Relaxed point defects in Sr4IrO6 (R-3c)

Each is one defect in a periodic cell, named by the atoms that it adds and removes. Nearby atoms may have rearranged, and its site needn't be the most stable one. Unless it was free, the lattice is the bulk crystal's, which may come from another functional.

One interstitial He atom (HeIr2O12Sr8, net moment 2 μB), relaxed in r2SCAN with the lattice free:
23
Lattice="-0.0003 5.575 -3.9546 -4.9641 8.373 0.0143 -0.0003 0.0205 11.8921" pbc="T T T"
O -1.034 6.843 -2.735
O -4.367 9.872 -1.129
He -2.144 5.526 -0.943
Sr -1.838 8.581 -0.938
O -1.034 4.207 0.848
Sr -3.638 11.111 1.048
Sr -3.191 5.817 1.107
O -3.246 8.525 1.217
Ir -0.024 5.518 2.03
Sr -4.852 8.323 3.025
O -1.746 5.73 3.207
O -4.367 12.35 3.225
O -0.638 1.487 4.799
O -3.247 8.121 4.833
Sr -3.192 10.829 4.944
Sr -0.081 5.535 5.003
O -1.746 5.341 6.798
Sr -1.321 2.748 6.98
Sr -1.838 8.065 6.989
O -3.978 9.626 7.177
Ir -0.025 5.553 7.976
O -0.638 4.009 9.161
O -3.978 7.04 10.765
